Relaxed structures from a DFT study of an N vacancy near the interface of SiO2 on Si3N4

They can include metastable forms and reference structures, such as a clean host or a free molecule. Learned potentials proposed many of the starting structures, and made any amorphous part.

A periodic cell (H11N80O75Si97, net moment 1 μB), relaxed in r2SCAN:
263
Lattice="11.3 0 0 0 11.3 0 0.0291 0.0511 25.4063" pbc="T T T"
O 6.304 10.138 0.128
Si 6.881 8.62 0.227
N 1.797 6.458 0.324
Si 3.221 9.722 0.296
O 10.517 10.583 0.303
O 8.99 5.905 0.36
N 10.725 7.856 0.406
Si 9.63 2.243 0.67
O 5.004 5.914 0.778
N 4.191 8.355 0.798
O 11.088 2.93 0.909
N 1.679 9.258 0.858
Si 1.16 2.003 1.035
Si 6.133 4.788 1.071
N 3.78 11.138 1.08
N 8.309 3.091 1.288
Si 3.484 3.818 1.31
Si 5.513 10.905 1.275
Si 10.015 6.611 1.394
N 6.272 1.032 1.613
O 2.562 2.527 1.655
N 5.093 3.504 1.716
N 9.264 0.854 1.807
N 6.638 7.96 1.81
Si 1.526 6.118 1.944
Si 10.624 11.117 1.867
N 11.204 5.492 1.983
Si 7.781 1.588 2.071
N 0.681 0.871 2.199
N 2.721 4.953 2.32
N 7.117 5.274 2.42
Si 5.037 8.404 2.354
Si 1.305 9.179 2.557
Si 5.522 2.149 2.72
Si 8.042 3.885 2.802
N 10.983 9.759 2.837
N 5.208 10.042 2.791
Si 7.402 6.918 2.932
N 9.159 7.105 2.883
H 10.269 9.044 2.931
Si 3.758 11.007 2.877
N 1.472 7.529 3.054
N 7.08 2.539 3.411
Si 10.982 4.601 3.441
H 3.637 6.848 3.422
N 2.381 10.169 3.5
N 4.308 1.255 3.625
N 0.883 3.413 3.723
N 9.499 3.825 3.736
N 4.406 7.458 3.653
Si 0.709 1.684 3.812
Si 2.386 4.232 3.835
H 9.733 1.879 4.076
N 10.461 1.276 4.428
Si 9.666 6.708 4.517
N 11.164 5.977 4.629
N 6.827 7.362 4.56
N 2.418 5.659 4.717
Si 1.342 6.907 4.704
N 1.956 1.13 4.889
N 3.428 3.511 4.985
Si 3.52 1.85 5.095
N 8.449 5.537 5.092
Si 5.238 7.18 5.125
Si 1.882 10.705 5.084
H 7.431 2.433 5.21
Si 9.038 4.006 5.464
N 0.312 10.415 5.661
Si 10.264 0.315 5.767
N 9.273 7.765 5.83
Si 7.791 6.825 5.897
N 8.079 2.685 5.968
Si 3.296 4.975 5.954
N 4.862 5.643 6
N 1.839 7.695 6.189
N 3.059 10.134 6.228
N 8.909 10.676 6.26
H 10.824 5.012 6.418
H 5.541 10.654 6.413
N 5.055 8.257 6.507
N 4.17 1.522 6.673
N 10.147 4.309 6.693
Si 3.348 8.508 6.77
Si 9.297 9.075 6.873
Si 4.27 11.12 6.955
N 10.705 0.861 7.307
N 2.255 5.165 7.36
Si 5.789 5.245 7.408
N 7.004 6.524 7.364
Si 0.347 10.654 7.364
Si 7.465 2.467 7.556
N 6.061 3.519 7.634
Si 1.81 6.796 7.726
N 7.695 9.137 7.711
Si 7.965 10.871 7.736
Si 6.33 8.111 7.788
N 6.783 0.844 7.922
N 10.758 9.298 7.946
N 1.614 0.241 8.126
Si 4.667 2.535 8.079
N 0.568 3.166 8.316
Si 10.232 3.798 8.289
N 3.16 7.681 8.3
Si 0.494 1.502 8.416
N 8.908 2.703 8.538
Si 1.954 4.07 8.638
N 4.191 10.842 8.682
N 4.885 5.51 8.819
N 3.262 3.086 8.872
N 0.578 6.976 8.943
Si 5.636 0.347 9.241
N 8.83 11.126 9.204
Si 0.243 8.634 9.305
Si 4.298 6.993 9.408
N 5.635 8.099 9.376
Si 2.577 11.009 9.412
Si 9.358 1.43 9.612
N 10.234 4.861 9.635
H 5.255 4.953 9.582
N 5.089 1.848 9.707
N 1.701 9.589 9.858
N 11.048 1.246 9.98
H 9.351 4.969 10.114
N 1.735 4.862 10.166
Si 0.269 5.766 10.214
N 6.379 10.586 10.322
Si 3.567 2.315 10.42
N 2.398 1.019 10.665
Si 7.975 11.125 10.684
Si 5.75 9.028 10.805
N 10.922 8.747 10.904
N 8.37 1.527 10.994
N 3.907 6.535 11.026
H 8.833 7.094 11.077
Si 2.972 5.072 11.349
Si 0.619 0.881 11.388
Si 1.203 9.269 11.463
N 3.694 3.505 11.703
N 11.233 6.326 11.839
Si 10.016 7.593 11.797
O 6.848 8.707 12.002
Si 3.947 7.861 12.22
N 2.148 8.105 12.34
N 0.973 10.721 12.304
N 8.564 10.705 12.258
Si 9.005 1.115 12.504
N 10.699 1.568 12.61
O 2.284 5.454 12.781
O 5.58 4.813 12.939
Si 1.257 6.695 12.896
Si 7.267 9.925 13.034
N 5.927 11.052 13.122
Si 4.526 3.584 13.259
N 9.642 8.225 13.344
H 10.155 9.086 13.507
O 5.419 2.303 13.637
Si 4.446 10.323 13.635
O 3.17 0.03 13.739
O 7.996 1.591 13.704
N 4.787 7.237 13.72
Si 6.05 6.039 13.895
O 7.542 6.748 13.901
Si 1.623 10.801 13.876
Si 6.453 1.149 14.009
Si 0.023 1.885 14.15
O 1.195 2.993 14.125
O 0.869 6.933 14.464
Si 8.44 7.982 14.534
O 3.57 3.767 14.605
O 0.703 0.513 14.701
O 1.57 9.437 14.697
N 7.497 9.431 14.674
O 10.216 2.292 15.234
N 4.779 9.652 15.187
O 6.173 5.226 15.308
Si 4.544 7.967 15.284
Si 2.218 3.261 15.373
O 6.39 0.555 15.535
Si 1.563 8.019 15.455
O 3.073 7.566 15.8
Si 6.318 10.217 15.752
O 9.137 7.833 15.985
O 2.419 1.842 16.191
O 1.458 4.305 16.412
O 5.655 7.442 16.372
Si 6.346 6 16.713
Si 10.21 2.037 16.828
O 10.519 5.826 16.802
O 0.848 8.233 16.879
O 8.736 1.524 17.186
Si 9.319 6.819 17.229
O 0.082 1.038 17.293
O 7.85 6.114 17.31
Si 1.687 0.917 17.357
Si 0.183 4.67 17.392
O 6.326 9.992 17.361
O 1.948 10.594 17.47
O 10.495 3.415 17.594
O 5.497 5.147 17.748
Si 1.216 9.265 18.09
O 4.728 2.794 18.343
Si 7.993 1.812 18.585
O 7.321 3.288 18.595
O 4.396 0.159 18.747
O 2.295 1.601 18.698
Si 5.831 3.922 18.729
O 9.678 7.512 18.666
O 11.084 9.716 18.707
Si 5.875 10.802 18.699
O 6.825 0.772 18.836
O 0.615 5.114 18.873
Si 3.859 1.654 19.103
O 2.095 8.423 19.191
Si 9.987 8.857 19.54
O 9.095 1.511 19.721
O 8.568 9.586 19.786
O 6.039 9.874 20.02
O 5.744 4.619 20.178
O 3.841 6.564 20.18
Si 0.751 4.977 20.479
Si 2.514 7.476 20.462
O 3.951 2.128 20.645
O 1.852 3.811 20.699
O 1.324 6.445 20.916
Si 7.404 9.852 20.901
O 10.638 8.757 21.035
Si 4.84 5.62 21.068
Si 9.007 1.002 21.255
O 10.668 4.551 21.274
Si 3.147 3.248 21.488
O 7.717 11.329 21.538
O 10.287 0.08 21.604
O 2.907 8.449 21.709
O 8.97 2.421 22.04
O 3.99 4.556 21.957
O 5.794 6.553 21.956
O 7.317 8.706 22.039
Si 10.87 9.966 22.124
O 1.149 10.265 22.358
Si 10.063 3.557 22.451
O 2.678 2.449 22.788
Si 6.823 7.391 22.871
O 11.301 2.667 22.968
Si 2.211 9.198 22.95
O 8.093 6.456 23.26
O 10.149 9.459 23.475
Si 1.421 2.919 23.656
O 9.368 4.327 23.702
O 1.459 4.603 23.724
O 1.288 8.137 23.77
O 3.683 6.536 23.988
O 3.24 9.819 24.051
Si 8.338 5.346 24.429
N 6.12 7.774 24.384
Si 2.546 5.491 24.558
H 9.522 1.813 24.705
O 1.515 1.859 24.882
O 6.925 4.743 25.005
Si 4.709 7.156 25.12
Si 9.971 9.264 25.065
O 3.363 4.226 25.167
O 8.45 8.887 25.325
Si 1.081 7.979 25.361

A periodic cell (H11N80O75Si97, charge +1), relaxed in r2SCAN:
263
Lattice="11.3 0 0 0 11.3 0 0.0291 0.0511 25.4063" pbc="T T T"
O 6.304 10.136 0.129
Si 6.883 8.62 0.231
N 1.796 6.455 0.321
Si 3.222 9.718 0.298
O 10.518 10.582 0.302
O 8.985 5.908 0.363
N 10.723 7.854 0.405
Si 9.63 2.24 0.669
O 5.004 5.911 0.78
N 4.191 8.352 0.802
O 11.089 2.925 0.905
N 1.679 9.255 0.856
Si 1.161 1.999 1.034
Si 6.133 4.784 1.071
N 3.778 11.136 1.079
N 8.308 3.088 1.287
Si 3.485 3.814 1.309
Si 5.513 10.904 1.276
Si 10.014 6.609 1.394
N 6.271 1.03 1.613
O 2.561 2.524 1.657
N 5.093 3.501 1.717
N 9.264 0.853 1.808
N 6.639 7.96 1.815
Si 1.525 6.112 1.941
Si 10.623 11.114 1.866
N 11.202 5.487 1.981
Si 7.78 1.584 2.07
N 0.68 0.869 2.199
N 2.72 4.949 2.32
N 7.116 5.27 2.421
Si 5.037 8.404 2.356
Si 1.302 9.175 2.553
Si 5.522 2.147 2.72
Si 8.04 3.88 2.8
N 10.981 9.757 2.838
N 5.206 10.041 2.793
Si 7.403 6.914 2.932
N 9.159 7.099 2.887
H 10.267 9.041 2.93
Si 3.755 11.003 2.874
N 1.468 7.524 3.052
N 7.08 2.534 3.413
Si 10.981 4.593 3.436
H 3.641 6.842 3.421
N 2.379 10.163 3.498
N 4.304 1.252 3.623
N 0.882 3.407 3.723
N 9.498 3.817 3.734
N 4.405 7.458 3.656
Si 0.706 1.678 3.81
Si 2.384 4.227 3.833
H 9.727 1.857 4.071
N 10.46 1.268 4.434
Si 9.665 6.695 4.518
N 11.163 5.964 4.631
N 6.83 7.356 4.565
N 2.417 5.655 4.716
Si 1.336 6.899 4.697
N 1.95 1.122 4.893
N 3.422 3.505 4.989
Si 3.515 1.843 5.088
N 8.447 5.523 5.099
Si 5.24 7.174 5.122
Si 1.879 10.697 5.077
H 7.44 2.41 5.207
Si 9.038 3.99 5.458
N 0.31 10.402 5.664
Si 10.262 0.302 5.768
N 9.277 7.749 5.841
Si 3.293 4.969 5.95
Si 7.793 6.813 5.899
N 8.088 2.662 5.967
N 4.862 5.634 5.992
N 1.827 7.688 6.187
N 3.056 10.123 6.225
N 8.91 10.656 6.268
H 10.822 4.992 6.419
H 5.549 10.643 6.391
N 5.052 8.244 6.516
N 4.171 1.509 6.668
N 10.144 4.288 6.694
Si 3.341 8.497 6.761
Si 9.299 9.057 6.881
Si 4.278 11.106 6.936
N 10.698 0.841 7.316
N 2.242 5.157 7.36
Si 5.798 5.227 7.387
N 7.006 6.513 7.369
Si 0.348 10.64 7.361
Si 7.468 2.448 7.55
N 6.066 3.502 7.624
Si 1.794 6.789 7.718
N 7.695 9.121 7.729
Si 7.967 10.853 7.738
Si 6.327 8.096 7.794
N 6.787 0.825 7.923
N 10.762 9.291 7.964
N 1.612 0.228 8.128
Si 4.668 2.525 8.061
N 0.556 3.144 8.324
Si 10.224 3.78 8.288
N 3.147 7.669 8.295
Si 0.488 1.482 8.417
N 8.903 2.683 8.553
Si 1.942 4.051 8.623
N 4.199 10.828 8.669
N 4.886 5.485 8.792
N 3.261 3.079 8.861
N 0.578 6.978 8.961
Si 5.637 0.334 9.23
N 8.825 11.116 9.218
Si 0.258 8.638 9.318
Si 4.29 6.962 9.368
N 5.616 8.081 9.388
Si 2.594 10.997 9.396
Si 9.36 1.416 9.628
H 5.253 4.933 9.559
N 10.22 4.851 9.632
N 5.093 1.837 9.696
N 1.728 9.581 9.865
N 11.056 1.224 9.998
H 9.311 5.052 10.026
N 1.702 4.829 10.161
Si 0.253 5.757 10.206
N 6.364 10.568 10.328
Si 3.572 2.3 10.396
N 2.413 1.007 10.658
Si 7.96 11.103 10.682
Si 5.701 9.02 10.812
N 10.957 8.774 10.934
N 8.378 1.5 11.029
N 3.892 6.463 10.98
H 8.849 7.14 11.072
Si 2.936 5.03 11.324
Si 0.663 0.86 11.382
Si 1.254 9.266 11.471
N 3.682 3.487 11.689
N 11.236 6.333 11.838
Si 10.037 7.615 11.801
O 6.798 8.685 12.02
Si 3.932 7.748 12.141
N 2.188 8.087 12.347
N 1.087 10.717 12.335
N 8.529 10.666 12.268
Si 9.043 1.05 12.51
N 10.722 1.492 12.629
O 2.284 5.438 12.774
O 5.566 4.844 12.912
Si 1.262 6.686 12.891
Si 7.209 9.911 13.02
N 5.89 11.075 13.063
Si 4.513 3.615 13.222
N 9.657 8.238 13.355
H 10.165 9.103 13.516
O 5.474 2.353 13.557
N 4.779 7.254 13.684
O 8.053 1.517 13.775
O 3.2 0.135 13.886
Si 6.49 1.19 13.876
Si 6.055 6.056 13.873
O 7.542 6.775 13.901
Si 1.665 10.791 13.923
O 1.21 2.923 14.119
Si 0.03 1.824 14.169
Si 4.641 10.884 14.229
O 0.87 6.948 14.454
Si 8.46 7.989 14.536
O 3.579 3.728 14.59
O 0.687 0.446 14.749
O 1.738 9.414 14.707
N 7.481 9.446 14.682
O 10.213 2.254 15.23
O 6.166 5.234 15.28
Si 4.516 7.912 15.258
N 4.762 9.601 15.278
O 5.928 0.47 15.358
Si 2.219 3.238 15.368
Si 1.588 7.997 15.463
O 3.079 7.476 15.818
Si 6.339 10.077 15.825
O 9.131 7.871 15.997
O 2.428 1.828 16.199
O 5.692 7.458 16.322
O 1.442 4.286 16.385
Si 6.367 6 16.69
Si 10.189 2.045 16.832
O 10.546 5.863 16.785
O 0.855 8.26 16.863
O 8.707 1.528 17.184
Si 9.336 6.835 17.229
O 0.076 1.078 17.324
O 7.871 6.112 17.272
Si 1.68 0.933 17.385
Si 0.174 4.674 17.378
O 6.427 10.067 17.412
O 10.439 3.451 17.55
O 1.94 10.613 17.479
O 5.505 5.169 17.726
Si 1.211 9.277 18.096
O 4.738 2.817 18.328
Si 8.004 1.855 18.608
O 7.333 3.329 18.584
O 4.406 0.183 18.727
O 2.303 1.624 18.709
Si 5.835 3.95 18.726
O 9.675 7.518 18.668
O 11.071 9.72 18.695
Si 5.892 10.855 18.76
O 6.817 0.838 18.883
O 0.616 5.085 18.859
Si 3.869 1.685 19.105
O 2.095 8.431 19.182
Si 9.985 8.864 19.549
O 9.118 1.534 19.719
O 8.56 9.585 19.789
O 6.044 9.906 20.053
O 5.746 4.648 20.166
O 3.839 6.573 20.172
Si 0.756 4.973 20.473
Si 2.512 7.482 20.46
O 3.978 2.151 20.642
O 1.871 3.821 20.691
O 1.315 6.452 20.888
Si 7.42 9.861 20.929
O 10.646 8.768 21.034
Si 4.841 5.641 21.071
Si 9.029 1.017 21.26
O 10.677 4.55 21.267
O 7.738 0.045 21.54
Si 3.16 3.261 21.494
O 10.305 0.087 21.591
O 2.902 8.453 21.703
O 5.796 6.58 21.946
O 8.979 2.434 22.039
O 4.003 4.569 21.958
O 7.329 8.716 22.057
Si 10.881 9.975 22.131
O 1.158 10.271 22.36
Si 10.075 3.566 22.457
O 2.687 2.45 22.782
Si 6.827 7.394 22.881
O 11.312 2.668 22.962
Si 2.214 9.198 22.955
O 8.092 6.451 23.257
O 10.148 9.469 23.473
Si 1.431 2.919 23.656
O 9.38 4.335 23.705
O 1.468 4.603 23.712
O 1.287 8.136 23.766
O 3.686 6.536 23.987
O 3.246 9.812 24.051
Si 8.339 5.346 24.432
N 6.122 7.772 24.39
Si 2.549 5.49 24.557
H 9.52 1.811 24.703
O 1.522 1.859 24.88
O 6.926 4.741 25.004
Si 4.71 7.154 25.124
Si 9.971 9.264 25.065
O 3.361 4.222 25.166
O 8.45 8.885 25.32
Si 1.08 7.976 25.359

A periodic cell (H11N80O75Si97, charge +1), relaxed in r2SCAN:
263
Lattice="11.3 0 0 0 11.3 0 0.0291 0.0511 25.4063" pbc="T T T"
O 6.305 10.142 0.124
Si 6.878 8.623 0.222
N 1.798 6.463 0.319
Si 3.219 9.73 0.291
O 10.513 10.586 0.308
O 8.998 5.897 0.36
N 10.725 7.862 0.41
Si 9.634 2.248 0.671
O 4.997 5.921 0.779
N 4.19 8.362 0.793
O 11.089 2.939 0.922
N 1.679 9.264 0.857
Si 1.159 2.009 1.041
Si 6.128 4.797 1.069
N 3.78 11.145 1.078
N 8.307 3.093 1.282
Si 3.485 3.824 1.307
Si 5.514 10.91 1.27
Si 10.016 6.614 1.39
N 6.272 1.036 1.613
O 2.56 2.535 1.662
N 5.093 3.51 1.716
N 9.268 0.863 1.816
N 6.635 7.964 1.81
Si 1.531 6.125 1.938
Si 10.625 11.121 1.869
N 11.209 5.502 1.984
Si 7.782 1.591 2.067
N 0.682 0.878 2.206
N 2.725 4.962 2.319
Si 5.035 8.41 2.347
N 7.113 5.28 2.42
Si 1.306 9.186 2.553
Si 5.524 2.155 2.716
Si 8.041 3.89 2.79
N 10.985 9.765 2.844
N 5.208 10.046 2.789
Si 7.402 6.924 2.927
N 9.158 7.106 2.885
H 10.273 9.046 2.922
Si 3.76 11.012 2.871
N 1.479 7.536 3.053
N 7.082 2.545 3.41
Si 10.985 4.609 3.434
H 3.638 6.855 3.422
N 2.384 10.175 3.5
N 4.31 1.259 3.626
N 0.885 3.423 3.729
N 9.498 3.839 3.727
N 4.404 7.468 3.655
Si 0.712 1.694 3.81
Si 2.39 4.238 3.829
H 9.725 1.857 4.056
N 10.466 1.29 4.436
Si 9.665 6.714 4.517
N 11.166 5.988 4.631
N 6.829 7.368 4.565
N 2.419 5.663 4.719
Si 1.344 6.913 4.695
N 1.956 1.139 4.896
N 3.439 3.518 4.979
Si 3.524 1.856 5.088
N 8.451 5.541 5.109
Si 5.24 7.189 5.119
Si 1.886 10.714 5.076
H 7.429 2.446 5.199
Si 9.044 4.007 5.446
N 0.32 10.415 5.664
Si 10.277 0.319 5.763
N 9.268 7.773 5.837
Si 3.307 4.977 5.943
Si 7.791 6.83 5.901
N 8.076 2.696 5.961
N 4.865 5.659 6.011
N 1.848 7.697 6.191
N 3.061 10.143 6.231
N 8.917 10.683 6.261
H 10.865 4.98 6.366
H 5.549 10.666 6.415
N 5.055 8.271 6.513
N 4.173 1.53 6.679
N 10.18 4.29 6.658
Si 3.345 8.519 6.765
Si 9.299 9.082 6.872
Si 4.274 11.128 6.952
N 10.722 0.863 7.307
N 2.28 5.164 7.362
Si 5.789 5.264 7.417
N 7.001 6.55 7.38
Si 0.355 10.653 7.363
Si 7.471 2.491 7.545
N 6.063 3.539 7.644
Si 1.824 6.79 7.714
N 7.691 9.162 7.732
Si 7.981 10.895 7.727
Si 6.324 8.136 7.771
N 6.797 0.865 7.917
N 10.76 9.299 7.947
N 1.625 0.227 8.138
Si 4.672 2.547 8.075
N 0.585 3.169 8.303
Si 10.249 3.806 8.256
N 3.166 7.686 8.304
Si 0.518 1.505 8.404
N 8.918 2.725 8.527
Si 1.967 4.07 8.63
N 4.213 10.841 8.69
N 4.899 5.53 8.846
N 3.268 3.083 8.881
N 0.588 6.96 8.929
Si 5.654 0.375 9.216
N 8.86 11.161 9.189
Si 0.246 8.612 9.285
Si 4.286 7.004 9.415
N 5.616 8.129 9.401
Si 2.59 10.991 9.419
Si 9.393 1.464 9.595
N 10.235 4.868 9.608
H 5.29 4.982 9.604
N 5.102 1.857 9.714
N 1.713 9.56 9.863
N 11.075 1.267 9.974
N 1.745 4.867 10.162
H 9.387 4.855 10.157
Si 0.268 5.757 10.198
N 6.447 10.633 10.299
Si 3.572 2.305 10.419
N 2.413 0.998 10.68
Si 5.926 9.091 10.732
Si 8.043 11.171 10.676
N 10.914 8.701 10.882
N 8.424 1.555 10.999
N 3.912 6.55 11.045
H 8.813 7.062 11.054
Si 0.632 0.872 11.378
Si 2.962 5.052 11.353
Si 1.178 9.237 11.451
N 3.687 3.497 11.706
N 11.209 6.286 11.836
Si 9.997 7.556 11.773
O 6.886 8.684 11.977
N 8.628 10.708 12.237
Si 3.842 7.711 12.341
N 0.919 10.684 12.28
N 2.098 8.072 12.391
Si 9.053 1.133 12.511
N 10.745 1.577 12.612
O 2.279 5.452 12.785
O 5.618 4.746 12.945
Si 1.197 6.648 12.925
Si 7.362 9.905 13.021
N 5.997 11.011 13.051
Si 4.529 3.546 13.257
N 9.616 8.193 13.318
H 10.163 9.029 13.504
Si 4.547 10.239 13.486
O 3.205 11.113 13.525
O 5.388 2.226 13.584
O 8.004 1.575 13.693
N 4.721 7.099 13.762
Si 1.628 10.733 13.821
Si 6.055 5.962 13.92
O 7.508 6.735 13.886
Si 6.463 1.119 13.972
Si 0.088 1.892 14.144
O 1.217 3.041 14.153
O 0.833 6.894 14.492
Si 8.44 7.937 14.534
O 0.848 0.544 14.649
O 3.604 3.75 14.616
O 1.513 9.41 14.698
N 7.53 9.41 14.66
N 4.806 9.548 15.025
O 10.25 2.234 15.214
O 6.216 5.172 15.331
Si 4.516 7.888 15.298
Si 2.247 3.268 15.406
O 6.36 0.503 15.482
Si 1.518 8 15.477
Si 6.301 10.168 15.701
O 3.037 7.567 15.823
O 9.141 7.778 15.972
O 2.439 1.842 16.21
O 1.508 4.325 16.438
O 5.642 7.392 16.367
Si 6.355 5.959 16.737
Si 10.235 2.004 16.814
O 10.519 5.788 16.811
O 0.815 8.221 16.898
O 8.746 1.531 17.153
Si 9.33 6.79 17.245
O 0.092 0.978 17.255
O 7.85 6.101 17.335
O 6.205 9.941 17.299
Si 1.698 0.889 17.36
Si 0.21 4.655 17.409
O 1.968 10.565 17.463
O 10.558 3.37 17.579
O 5.485 5.117 17.756
Si 1.22 9.252 18.107
O 4.706 2.771 18.353
Si 7.986 1.781 18.553
O 7.299 3.25 18.587
O 6.834 0.709 18.73
O 2.275 1.575 18.711
Si 5.815 3.89 18.744
O 9.695 7.505 18.661
O 11.095 9.714 18.726
Si 5.845 10.768 18.666
O 4.38 0.144 18.758
O 0.614 5.111 18.888
Si 3.839 1.636 19.122
O 2.104 8.4 19.19
Si 9.991 8.848 19.547
O 9.078 1.481 19.695
O 8.565 9.568 19.768
O 6.04 9.84 19.979
O 5.742 4.596 20.186
O 3.846 6.549 20.192
Si 0.753 4.971 20.496
Si 2.522 7.464 20.474
O 3.941 2.111 20.659
O 1.854 3.804 20.705
O 1.328 6.439 20.929
Si 7.395 9.837 20.878
O 10.629 8.744 21.044
Si 4.843 5.603 21.081
Si 8.993 0.989 21.237
O 10.666 4.545 21.279
Si 3.143 3.237 21.502
O 7.694 11.322 21.502
O 10.269 0.067 21.592
O 2.909 8.452 21.708
O 8.966 2.412 22.013
O 3.992 4.54 21.97
O 5.804 6.533 21.961
O 7.307 8.7 22.023
Si 10.864 9.962 22.125
O 1.143 10.265 22.348
Si 10.053 3.546 22.448
O 2.668 2.439 22.799
Si 6.825 7.388 22.869
Si 2.208 9.204 22.946
O 11.289 2.659 22.973
O 8.102 6.465 23.266
O 10.145 9.465 23.48
Si 1.409 2.916 23.661
O 9.349 4.314 23.696
O 1.452 4.6 23.725
O 1.286 8.144 23.767
O 3.68 6.537 23.982
O 3.235 9.827 24.047
Si 8.337 5.347 24.427
N 6.118 7.776 24.38
Si 2.542 5.491 24.552
H 9.535 1.809 24.709
O 1.505 1.858 24.89
O 6.921 4.754 25.006
Si 4.705 7.16 25.113
Si 9.968 9.267 25.068
O 3.359 4.228 25.165
O 8.449 8.884 25.331
Si 1.08 7.985 25.358
